Relaxed structures from a DFT study of these cases:
- an O vacancy with added S near the interface of amorphous Al2O3 on amorphous InGaZn4O7
- an O vacancy near the interface of amorphous Al2O3 on amorphous InGaZn4O7

They can include metastable forms and reference structures, such as a clean host or a free molecule. Learned potentials proposed many of the starting structures, and made any amorphous part.

A periodic cell (Al52Ga11In11O154SZn44, charge +1, net moment 1 μB), relaxed in r2SCAN:
273
Lattice="11 0 0 0 11 0 0 0 25.5228" pbc="T T T"
Al 3.631 1.348 0.056
Zn 3.569 4.382 0.054
Zn 0.561 1.319 0.221
O 5.519 3.877 0.173
O 8.572 7.751 0.176
Al 10.698 4.562 0.356
Zn 2.252 6.979 0.402
Zn 10.523 7.892 0.441
Zn 5.098 8.639 0.393
Ga 6.651 0.5 0.524
O 7.014 9.73 0.584
In 7.576 5.815 0.672
O 3.218 8.847 0.801
Zn 8.617 2.31 1.422
O 2.994 5.592 1.44
O 6.018 7.197 1.433
O 3.951 1.874 1.712
O 10.418 1.556 1.834
O 6.873 1.371 2.127
O 7.753 3.985 2.064
O 10.853 4.465 2.146
O 0.881 7.603 2.078
In 7.747 8.453 2.128
In 5.696 3.195 2.278
Zn 4.462 6.521 2.377
Zn 1.351 5.694 2.574
O 8.701 6.6 2.559
Zn 2.364 8.907 2.637
Zn 10.712 10.894 2.796
O 9.539 9.361 2.959
O 1.668 10.686 3.04
Ga 3.047 0.957 3.06
Zn 0.321 2.771 3.172
O 4.861 4.876 3.317
Zn 10.48 7.676 3.501
In 8.929 4.819 3.638
O 3.802 7.914 3.615
O 6.953 9.595 3.654
O 2.148 2.433 3.809
O 4.399 10.984 3.828
Zn 6.309 0.626 3.855
O 5.466 2.513 4.393
O 1.942 5.478 4.438
Zn 5.26 8.972 4.443
Ga 8.646 10.027 4.604
O 10.179 3.37 4.706
In 3.413 3.852 4.655
O 10.277 0.178 4.787
Zn 5.719 5.77 4.817
O 0.926 8.392 4.814
O 9.94 6.324 5.026
Zn 2.604 7.311 5.056
Zn 1.027 10.342 5.192
O 7.544 5.03 5.264
O 7.67 0.454 5.358
O 6.329 7.399 5.557
Zn 4.312 0.55 5.703
In 0.359 4.844 5.726
O 8.898 8.655 5.816
Zn 9.408 1.605 5.892
Ga 8.102 6.873 5.9
O 4.626 4.685 6.083
O 2.449 0.271 6.17
In 6.432 3.268 6.174
O 5.082 9.788 6.211
In 10.75 7.97 6.55
O 1.819 3.607 6.625
O 3.25 7.775 6.808
Zn 6.666 10.809 6.922
Zn 1.498 1.678 6.972
O 5.413 1.479 7.06
O 8.173 2.496 7.138
Zn 5.343 8.176 7.234
O 0.55 6.191 7.407
O 0.751 9.535 7.416
Zn 2.809 9.638 7.4
O 10.687 1.533 7.561
O 8.675 6.862 7.717
Zn 4.647 5.154 7.953
O 6.204 4.066 8.214
Zn 2.319 6.84 8.175
O 6.784 9.629 8.448
Zn 9.649 2.897 8.518
Ga 1.933 3.875 8.478
O 5.535 6.794 8.538
Zn 4.207 1.221 8.552
Zn 10.985 10.872 8.564
O 2.533 2.159 8.837
Zn 6.928 2.36 8.772
Zn 7.248 5.665 8.825
Zn 10.17 5.746 8.872
O 3.842 10.335 8.921
O 3.063 5.18 9.085
In 8.396 8.498 9.148
O 8.731 4.5 9.336
O 0.345 4.046 9.36
O 9.474 10.211 9.681
O 2.279 7.803 9.79
O 5.613 1.44 9.955
Zn 5.687 10.256 10.038
O 8.498 2.08 10.061
O 10.27 7.258 10.114
O 1.141 10.986 10.167
O 7.48 7.114 10.415
Zn 5.518 7.353 10.388
In 2.819 9.647 10.671
Ga 8.5 0.416 10.818
In 2.057 1.717 10.884
Ga 0.908 7.393 10.904
Ga 8.355 3.724 11.073
Zn 3.412 5.28 11.09
O 3.611 3.255 11.323
Zn 0.338 4.418 11.314
O 4.724 8.9 11.254
Zn 10.758 10.094 11.342
Ga 5.34 2.504 11.414
O 6.539 3.912 11.409
O 7.091 10.463 11.385
O 9.548 4.984 11.808
Zn 8.885 6.96 11.756
O 3.359 0.371 11.866
O 1.527 5.91 11.893
O 4.911 6.194 11.912
O 1.107 8.876 11.982
O 0.649 2.664 12.072
O 9.719 0.451 12.193
O 9.311 8.668 12.622
Zn 6.34 5.272 12.842
O 8.456 2.686 12.871
Zn 4.726 7.884 12.975
Zn 7.683 9.613 13.004
Ga 10.183 2.016 13.109
O 5.576 1.638 13.155
Al 4.096 0.44 13.429
S 2.998 4.265 13.544
O 7.932 6.194 13.614
Zn 10.932 8.711 13.631
Zn 9.545 5.178 13.766
Al 1.793 6.237 13.795
O 2.938 7.571 13.796
Ga 7.186 2.4 14.132
O 0.078 6.787 14.11
O 6.353 8.326 14.11
Zn 1.655 2.446 14.164
O 4.253 9.895 14.333
O 0.202 1.196 14.372
Zn 4.517 2.905 14.438
O 10.527 3.711 14.373
O 6.26 4.022 14.448
O 3.24 1.411 14.553
O 7.191 10.671 14.612
O 1.233 9.613 14.832
Al 2.843 8.891 14.936
Al 7.565 7.292 14.971
Al 5.809 9.739 15.276
O 1.669 5.763 15.648
Al 0.36 10.976 15.558
O 7.868 1.874 15.788
O 9.074 7.75 15.846
Al 0.086 6.715 15.918
O 9.715 10.361 15.937
Al 8.14 0.152 15.993
O 4.287 5.653 16.014
Al 10.838 3.798 16.08
Al 5.924 4.779 16.119
O 1.579 3.195 16.215
O 6.744 6.393 16.222
O 4.618 3.245 16.349
Al 2.933 4.449 16.267
O 5.346 0.123 16.593
O 10.131 5.402 16.581
O 3.167 8.303 16.567
O 6.44 8.889 16.713
O 7.438 4.168 17.029
O 0.357 8.121 17.028
Al 9.748 8.913 16.973
O 0.875 0.529 17.063
Al 4.881 1.719 17.228
O 9.925 2.905 17.239
Al 1.646 1.954 17.543
Al 8.027 2.534 17.531
Al 3.62 6.527 17.484
Al 8.646 5.32 17.597
O 7.772 10.985 17.741
Al 6.489 7.434 17.806
Al 1.915 8.61 17.833
O 3.297 1.485 17.98
O 2.994 4.813 17.973
Al 6.127 10.215 18.008
O 6.244 2.302 18.248
O 5.116 6.478 18.451
O 7.861 6.587 18.555
O 2.488 7.208 18.662
O 9.517 9.398 18.666
O 2.222 10.008 18.819
O 1.146 2.939 18.915
O 8.858 1.88 19.07
Al 10.262 3.057 19.105
O 9.232 4.555 19.141
O 5.98 8.777 19.082
Al 8.981 0.12 19.244
O 5.121 0.117 19.336
Al 3.352 0.28 19.273
Al 2.531 4.188 19.541
Al 5.809 3.088 19.748
O 3.999 3.123 20.091
O 6.515 4.681 20.084
O 1.147 5.296 20.092
Al 5.234 5.901 20.129
O 0.748 8.385 20.14
Al 10.019 8.48 20.077
Al 8.226 5.603 20.186
O 10.698 0.23 20.266
Al 2.042 6.956 20.362
Al 1.195 10.117 20.434
O 9.362 6.973 20.494
O 3.594 5.575 20.649
Al 5.058 8.624 20.597
O 7.781 10.792 20.553
O 2.468 0.382 20.796
Al 6.136 0.334 20.895
O 10.576 3.005 20.94
O 3.326 8.331 20.999
O 5.937 2.06 21.169
O 5.881 7.144 21.212
Al 0.579 4.355 21.441
Al 10.766 1.409 21.679
O 9.54 9.173 21.651
O 5.316 9.97 21.672
Al 4.28 2.627 21.849
O 2.213 3.748 22.03
O 8.39 5.536 22.052
O 1.851 6.635 22.161
Al 9.045 7.285 22.218
Al 8.429 10.471 22.232
O 0.967 10.049 22.367
O 9.251 1.12 22.524
Al 3.303 5.327 22.53
Al 2.37 0.302 22.592
O 3.983 1.135 22.759
O 4.737 4.082 22.812
Al 2.99 8.063 22.777
O 1.091 1.601 22.936
O 6.855 0.309 22.988
O 10.801 4.792 22.98
O 7.647 7.935 23.02
Al 5.992 7.21 23.112
O 4.228 6.819 23.177
O 10.455 7.483 23.296
O 7.564 3.364 23.407
Al 8.968 4.563 23.365
Al 10.635 9.3 23.394
Al 5.083 10.556 23.401
O 3.271 9.841 23.505
Al 7.916 1.646 23.559
Al 0.838 6.343 23.682
Al 1.662 3.246 23.778
O 8.983 9.943 23.902
Al 6.052 4.204 24.014
O 2.288 5.07 24.09
O 5.765 8.861 24.107
O 6.554 5.867 24.223
O 1.955 7.857 24.25
Al 7.715 8.89 24.567
O 3.051 2.727 24.745
Al 2.133 9.568 25.032
O 5.059 0.412 25.09
O 0.417 3.144 25.115
O 9.086 4.714 25.144
O 0.31 9.535 25.102
O 8.028 1.463 25.285
O 0.355 6.13 25.441
O 2.186 0.32 25.517

A periodic cell (Al52Ga11In11O154SZn44, charge +1, net moment 1 μB), relaxed in r2SCAN:
273
Lattice="11 0 0 0 11 0 0 0 25.5228" pbc="T T T"
O 2.187 0.315 0.024
Al 3.628 1.345 0.07
Zn 3.577 4.387 0.051
Zn 0.559 1.318 0.208
O 5.522 3.877 0.177
O 8.573 7.756 0.182
Al 10.698 4.569 0.362
Zn 2.27 6.963 0.38
Zn 10.53 7.896 0.43
Zn 5.1 8.638 0.393
Ga 6.655 0.504 0.519
O 7.016 9.734 0.591
In 7.576 5.82 0.666
O 3.22 8.837 0.802
Zn 8.621 2.312 1.425
O 3.002 5.595 1.447
O 6.022 7.203 1.451
O 3.962 1.861 1.73
O 10.424 1.555 1.837
O 6.881 1.369 2.127
O 7.756 3.991 2.064
O 0.88 7.606 2.086
In 7.757 8.46 2.126
O 10.856 4.471 2.155
In 5.7 3.196 2.28
Zn 4.47 6.511 2.388
Zn 1.359 5.704 2.576
O 8.703 6.608 2.572
Zn 2.369 8.894 2.63
Zn 10.727 10.891 2.784
O 9.55 9.361 2.965
Ga 3.052 0.949 3.073
O 1.678 10.672 3.057
Zn 0.321 2.771 3.173
O 4.851 4.866 3.343
Zn 10.482 7.665 3.504
In 8.928 4.82 3.638
O 3.809 7.909 3.628
O 6.968 9.613 3.662
O 2.148 2.425 3.818
Zn 6.318 0.627 3.854
O 4.406 10.977 3.852
O 5.509 2.493 4.382
O 1.946 5.496 4.448
Zn 5.28 8.952 4.429
Ga 8.667 10.025 4.604
O 10.173 3.364 4.712
In 3.386 3.859 4.677
O 10.288 0.18 4.78
Zn 5.706 5.76 4.845
O 0.928 8.373 4.835
O 9.932 6.317 5.034
Zn 2.616 7.331 5.081
Zn 1.032 10.327 5.191
O 7.538 5.027 5.267
O 7.702 0.46 5.377
O 6.317 7.392 5.584
Zn 4.311 0.516 5.727
In 0.357 4.847 5.728
O 8.891 8.651 5.815
Zn 9.422 1.596 5.893
Ga 8.099 6.866 5.907
O 4.636 4.641 6.107
O 2.456 0.237 6.174
In 6.439 3.248 6.154
O 5.141 9.779 6.193
O 1.827 3.609 6.598
In 10.736 7.965 6.565
O 3.295 7.811 6.838
Zn 6.692 10.804 6.931
Zn 1.511 1.669 6.951
O 5.425 1.457 7.053
O 8.182 2.494 7.138
Zn 5.358 8.204 7.271
O 0.569 6.201 7.397
O 0.715 9.563 7.394
O 10.683 1.531 7.525
Zn 2.731 9.637 7.482
O 8.68 6.854 7.719
Zn 4.653 5.087 7.992
O 6.245 4.047 8.211
Zn 2.356 6.803 8.174
O 6.739 9.52 8.409
Zn 9.711 2.896 8.54
Ga 1.966 3.851 8.469
O 5.552 6.75 8.511
Zn 4.234 1.234 8.584
Zn 10.982 10.891 8.575
O 2.508 2.102 8.748
Zn 6.988 2.34 8.765
Zn 7.27 5.644 8.84
Zn 10.196 5.74 8.87
O 3.857 10.332 8.932
O 3.066 5.173 9.084
In 8.41 8.472 9.189
O 0.36 4.044 9.325
O 8.752 4.488 9.326
O 2.196 7.895 9.696
O 9.46 10.216 9.652
O 5.72 1.364 9.917
Zn 5.679 10.202 10.034
O 8.546 2.064 10.053
O 10.254 7.259 10.103
O 1.144 0.001 10.166
O 7.463 7.063 10.406
Zn 5.482 7.266 10.387
In 2.815 9.642 10.699
Ga 8.494 0.403 10.819
In 2.103 1.726 10.874
Ga 0.913 7.389 10.879
O 3.688 3.143 11.066
Ga 8.375 3.702 11.084
O 4.721 8.842 11.228
Zn 0.366 4.421 11.31
Zn 3.407 5.08 11.267
Zn 10.772 10.117 11.349
O 7.122 10.356 11.329
Ga 5.367 2.473 11.354
O 6.555 3.905 11.363
O 9.562 4.974 11.794
Zn 8.877 6.936 11.762
O 3.37 0.341 11.879
O 1.532 5.922 11.866
O 4.903 6.156 11.922
O 0.605 2.64 11.986
O 1.102 8.87 11.966
O 9.685 0.418 12.213
O 9.313 8.651 12.602
O 8.443 2.654 12.837
Zn 6.364 5.258 12.824
Zn 4.723 7.851 12.987
Zn 7.694 9.593 13.012
O 5.587 1.641 13.123
Ga 10.189 2.015 13.089
Al 4.117 0.453 13.438
O 7.95 6.2 13.601
Zn 10.934 8.689 13.617
S 2.888 4.287 13.661
Zn 9.581 5.196 13.757
O 2.931 7.59 13.79
Al 1.791 6.25 13.855
Ga 7.177 2.416 14.117
O 0.05 6.76 14.101
O 6.35 8.303 14.117
Zn 1.665 2.43 14.202
O 0.234 1.166 14.316
O 4.26 9.895 14.324
Zn 4.507 2.958 14.4
O 10.465 3.666 14.367
O 6.272 4.045 14.418
O 3.276 1.422 14.571
O 7.189 10.649 14.602
O 1.218 9.595 14.826
Al 2.843 8.903 14.94
Al 7.578 7.281 14.975
Al 5.805 9.725 15.279
Al 0.359 10.975 15.538
O 1.642 5.92 15.737
O 7.843 1.876 15.773
O 9.103 7.765 15.837
Al 0.025 6.753 15.936
O 9.709 10.385 15.938
Al 8.126 0.16 15.982
O 4.309 5.694 16.017
Al 10.776 3.78 16.074
Al 5.909 4.765 16.122
O 1.527 3.244 16.208
Al 2.867 4.549 16.152
O 6.8 6.368 16.242
O 4.694 3.25 16.318
O 10.08 5.394 16.549
O 5.351 0.114 16.587
O 3.18 8.349 16.575
O 6.455 8.881 16.714
O 0.895 0.56 17.022
O 7.412 4.144 17.049
Al 9.739 8.946 16.984
O 0.336 8.155 17.054
Al 4.887 1.73 17.193
O 9.892 2.878 17.242
Al 1.653 1.99 17.511
Al 8.002 2.513 17.543
Al 3.619 6.524 17.482
Al 8.602 5.32 17.584
O 7.768 0.002 17.736
Al 6.489 7.433 17.817
Al 1.914 8.616 17.827
O 2.988 4.805 17.91
O 3.301 1.505 17.957
Al 6.122 10.217 18.005
O 6.233 2.273 18.266
O 5.113 6.487 18.462
O 7.855 6.589 18.575
O 2.491 7.215 18.66
O 9.496 9.409 18.68
O 2.199 10.023 18.814
O 1.138 2.943 18.901
O 8.843 1.887 19.096
Al 10.251 3.057 19.102
O 9.232 4.561 19.129
O 5.99 8.782 19.086
O 5.098 0.1 19.334
Al 8.969 0.128 19.256
Al 3.333 0.298 19.252
Al 2.522 4.191 19.477
Al 5.791 3.091 19.746
O 3.979 3.139 20.078
O 6.512 4.679 20.091
O 1.164 5.289 20.09
Al 5.24 5.907 20.134
Al 10.019 8.484 20.08
Al 8.234 5.601 20.184
O 0.747 8.388 20.15
O 10.691 0.232 20.271
Al 2.052 6.957 20.36
Al 1.192 10.123 20.429
O 9.369 6.973 20.5
Al 5.058 8.635 20.595
O 7.764 10.8 20.561
O 3.599 5.59 20.653
O 2.462 0.395 20.791
Al 6.112 0.342 20.877
O 10.585 3.006 20.94
O 3.325 8.342 21.001
O 5.902 2.061 21.169
O 5.88 7.155 21.22
Al 0.603 4.344 21.438
Al 10.762 1.411 21.68
O 9.532 9.177 21.656
O 5.315 9.979 21.679
Al 4.239 2.644 21.845
O 2.232 3.735 22.054
O 8.395 5.536 22.056
O 1.853 6.634 22.162
Al 9.044 7.286 22.219
Al 8.416 10.477 22.236
O 0.966 10.054 22.367
O 9.245 1.124 22.525
Al 3.309 5.336 22.529
Al 2.366 0.307 22.588
O 3.967 1.148 22.77
O 4.735 4.087 22.817
Al 2.988 8.072 22.774
O 1.082 1.601 22.95
O 6.851 0.315 23.011
O 10.816 4.788 22.978
O 7.648 7.931 23.03
Al 5.989 7.218 23.114
O 4.225 6.83 23.185
O 10.453 7.485 23.301
O 7.569 3.37 23.412
Al 8.981 4.561 23.362
Al 10.631 9.306 23.388
Al 5.081 10.57 23.402
O 3.269 9.848 23.511
Al 7.915 1.651 23.562
Al 0.837 6.345 23.677
Al 1.66 3.249 23.79
O 8.98 9.947 23.906
Al 6.054 4.206 24.011
O 2.294 5.079 24.1
O 5.768 8.868 24.112
O 6.543 5.872 24.233
O 1.95 7.864 24.248
Al 7.714 8.895 24.569
O 3.038 2.727 24.773
Al 2.133 9.57 25.034
O 5.057 0.416 25.099
O 0.411 3.149 25.124
O 9.09 4.724 25.143
O 0.309 9.543 25.102
O 8.036 1.469 25.289
O 0.361 6.134 25.444

A periodic cell (Al52Ga11In11O154SZn44, charge +2), relaxed in r2SCAN:
273
Lattice="11 0 0 0 11 0 0 0 25.5228" pbc="T T T"
O 2.193 0.309 0.048
Al 3.632 1.343 0.074
Zn 3.583 4.382 0.051
Zn 0.562 1.314 0.199
O 5.527 3.876 0.179
O 8.578 7.757 0.193
Al 10.703 4.569 0.365
Zn 2.295 6.947 0.358
Zn 10.541 7.894 0.419
Zn 5.107 8.643 0.392
Ga 6.664 0.507 0.512
O 7.019 9.735 0.598
In 7.578 5.825 0.659
O 3.227 8.828 0.803
Zn 8.627 2.319 1.416
O 3.008 5.591 1.453
O 6.031 7.206 1.464
O 3.967 1.861 1.736
O 10.428 1.557 1.839
O 6.89 1.371 2.123
O 7.758 4.001 2.061
O 0.878 7.61 2.091
In 7.761 8.467 2.13
O 10.853 4.474 2.163
In 5.707 3.194 2.272
Zn 4.477 6.506 2.387
Zn 1.357 5.713 2.568
O 8.718 6.627 2.6
Zn 2.37 8.886 2.618
Zn 10.724 10.894 2.776
O 9.549 9.37 2.984
Ga 3.051 0.948 3.069
O 1.678 10.666 3.071
Zn 0.319 2.773 3.172
O 4.852 4.856 3.35
Zn 10.474 7.655 3.494
In 8.928 4.821 3.636
O 3.813 7.904 3.631
O 6.97 9.625 3.678
Zn 6.327 0.621 3.842
O 2.145 2.417 3.829
O 4.407 10.976 3.856
O 5.534 2.473 4.378
Zn 5.279 8.948 4.424
O 1.935 5.499 4.451
Ga 8.678 10.02 4.617
O 10.167 3.36 4.719
In 3.372 3.869 4.666
O 10.294 0.183 4.791
Zn 5.705 5.758 4.846
O 0.928 8.374 4.836
O 9.926 6.323 5.057
Zn 2.614 7.331 5.078
Zn 1.054 10.329 5.158
O 7.535 5.023 5.268
O 7.714 0.463 5.388
O 6.317 7.389 5.591
Zn 4.317 0.523 5.723
In 0.348 4.846 5.732
O 8.884 8.66 5.848
Zn 9.421 1.592 5.896
Ga 8.103 6.862 5.911
In 6.442 3.245 6.142
O 4.635 4.622 6.103
O 2.46 0.233 6.175
O 5.138 9.775 6.192
O 1.815 3.608 6.605
In 10.742 7.966 6.561
O 3.3 7.804 6.841
Zn 1.508 1.667 6.937
Zn 6.692 10.793 6.928
O 5.43 1.449 7.06
O 8.18 2.485 7.143
Zn 5.355 8.198 7.27
O 0.564 6.197 7.411
O 0.729 9.542 7.42
O 10.679 1.531 7.522
Zn 2.734 9.633 7.471
O 8.662 6.838 7.73
Zn 4.649 5.075 7.983
O 6.249 4.042 8.203
Zn 2.351 6.8 8.174
O 6.715 9.509 8.411
Zn 9.706 2.892 8.546
Ga 1.957 3.843 8.472
O 5.544 6.738 8.511
Zn 4.227 1.225 8.581
Zn 10.976 10.885 8.563
O 2.504 2.093 8.745
Zn 6.971 2.33 8.76
Zn 7.268 5.636 8.835
Zn 10.193 5.736 8.873
O 3.855 10.32 8.935
O 3.066 5.162 9.082
In 8.396 8.461 9.179
O 0.359 4.023 9.349
O 8.751 4.484 9.33
O 9.444 10.208 9.632
O 2.214 7.854 9.725
O 5.708 1.363 9.925
Zn 5.66 10.2 10.034
O 8.528 2.062 10.051
O 10.246 7.248 10.117
O 1.129 10.996 10.161
O 7.454 7.054 10.406
Zn 5.474 7.257 10.383
In 2.798 9.626 10.694
Ga 8.48 0.394 10.797
In 2.099 1.713 10.863
Ga 0.905 7.373 10.89
O 3.672 3.142 11.08
Ga 8.358 3.697 11.088
Zn 3.401 5.086 11.233
O 4.721 8.833 11.223
Zn 0.355 4.407 11.323
Zn 10.748 10.09 11.325
O 7.114 10.34 11.315
Ga 5.352 2.469 11.367
O 6.54 3.901 11.366
O 3.382 0.327 11.844
O 9.552 4.958 11.798
Zn 8.866 6.939 11.764
O 1.523 5.907 11.882
O 4.892 6.158 11.921
O 1.091 8.866 11.961
O 0.657 2.643 12.056
O 9.686 0.425 12.178
O 9.304 8.675 12.584
Zn 6.356 5.253 12.832
O 8.436 2.654 12.85
Zn 4.717 7.851 12.991
Zn 7.674 9.594 13.014
O 5.566 1.634 13.136
Ga 10.167 1.996 13.083
Al 4.085 0.455 13.421
O 7.947 6.215 13.594
Zn 10.92 8.714 13.617
S 2.959 4.326 13.669
Zn 9.571 5.2 13.76
Al 1.767 6.266 13.836
O 2.923 7.597 13.783
Ga 7.168 2.409 14.134
Zn 1.602 2.507 14.128
O 0.029 6.783 14.081
O 6.34 8.317 14.108
O 0.212 1.176 14.32
O 10.515 3.689 14.349
O 4.244 9.918 14.335
Zn 4.5 2.922 14.439
O 6.273 4.043 14.416
O 3.184 1.449 14.494
O 7.19 10.66 14.599
O 1.214 9.606 14.818
Al 2.834 8.905 14.943
Al 7.566 7.291 14.978
Al 5.799 9.744 15.282
Al 0.359 10.984 15.54
O 1.611 5.917 15.703
O 7.852 1.878 15.78
O 9.101 7.772 15.829
Al 10.997 6.773 15.918
O 9.711 10.387 15.937
Al 8.127 0.161 15.988
O 4.296 5.68 16.013
Al 10.785 3.797 16.071
Al 2.833 4.574 16.148
Al 5.915 4.756 16.124
O 1.534 3.249 16.186
O 6.777 6.372 16.229
O 4.734 3.227 16.328
O 10.07 5.403 16.532
O 5.358 0.12 16.587
O 3.172 8.337 16.572
O 6.458 8.881 16.705
O 0.902 0.57 17.019
O 7.421 4.15 17.044
O 0.333 8.158 17.046
Al 9.736 8.951 16.988
Al 4.916 1.728 17.235
O 9.901 2.894 17.234
Al 1.669 1.999 17.5
Al 8.017 2.523 17.548
Al 3.627 6.53 17.488
Al 8.615 5.315 17.593
O 7.771 10.993 17.738
Al 6.492 7.43 17.812
Al 1.908 8.612 17.833
O 2.977 4.814 17.901
O 3.311 1.507 17.955
Al 6.128 10.212 18.007
O 6.262 2.28 18.291
O 5.122 6.471 18.455
O 7.864 6.592 18.564
O 2.498 7.217 18.664
O 9.5 9.409 18.682
O 2.199 10.026 18.808
O 1.149 2.951 18.888
O 8.866 1.883 19.085
Al 10.268 3.058 19.101
O 9.241 4.56 19.133
O 5.978 8.776 19.078
O 5.104 0.108 19.326
Al 8.977 0.127 19.26
Al 3.335 0.298 19.251
Al 2.531 4.196 19.477
Al 5.806 3.1 19.765
O 3.99 3.147 20.073
O 6.525 4.689 20.1
O 1.171 5.287 20.091
Al 5.247 5.912 20.139
O 0.751 8.387 20.143
Al 10.022 8.486 20.083
Al 8.241 5.602 20.189
O 10.695 0.228 20.273
Al 2.056 6.957 20.363
Al 1.196 10.122 20.429
O 9.368 6.977 20.501
Al 5.057 8.639 20.598
O 7.767 10.803 20.561
O 3.604 5.594 20.651
O 2.466 0.395 20.789
Al 6.116 0.347 20.876
O 10.601 3.003 20.936
O 3.324 8.346 21.002
O 5.903 2.064 21.18
O 5.883 7.162 21.221
Al 0.614 4.341 21.441
Al 10.768 1.409 21.682
O 9.537 9.178 21.66
O 5.314 9.987 21.676
Al 4.232 2.649 21.848
O 2.244 3.731 22.057
O 8.405 5.536 22.061
O 1.856 6.632 22.163
Al 9.048 7.286 22.223
Al 8.419 10.478 22.238
O 0.973 10.05 22.366
O 9.249 1.125 22.523
Al 3.316 5.34 22.532
Al 2.37 0.306 22.587
O 3.967 1.151 22.773
O 4.739 4.092 22.819
Al 2.989 8.077 22.775
O 6.855 0.315 23.014
O 1.085 1.598 22.956
O 10.827 4.782 22.983
O 7.653 7.929 23.036
Al 5.991 7.222 23.116
O 4.227 6.836 23.187
O 10.456 7.485 23.308
O 7.574 3.373 23.415
Al 8.99 4.558 23.364
Al 10.635 9.308 23.387
Al 5.084 10.576 23.402
O 3.272 9.851 23.517
Al 7.919 1.654 23.559
Al 0.84 6.344 23.677
Al 1.663 3.248 23.793
O 8.985 9.948 23.909
Al 6.059 4.208 24.01
O 2.302 5.081 24.104
O 5.774 8.873 24.114
O 6.541 5.876 24.238
O 1.95 7.866 24.248
Al 7.719 8.896 24.57
O 3.038 2.724 24.779
Al 2.137 9.57 25.038
O 5.062 0.417 25.102
O 0.414 3.148 25.13
O 9.096 4.728 25.146
O 0.313 9.549 25.103
O 8.044 1.471 25.286
O 0.371 6.132 25.45
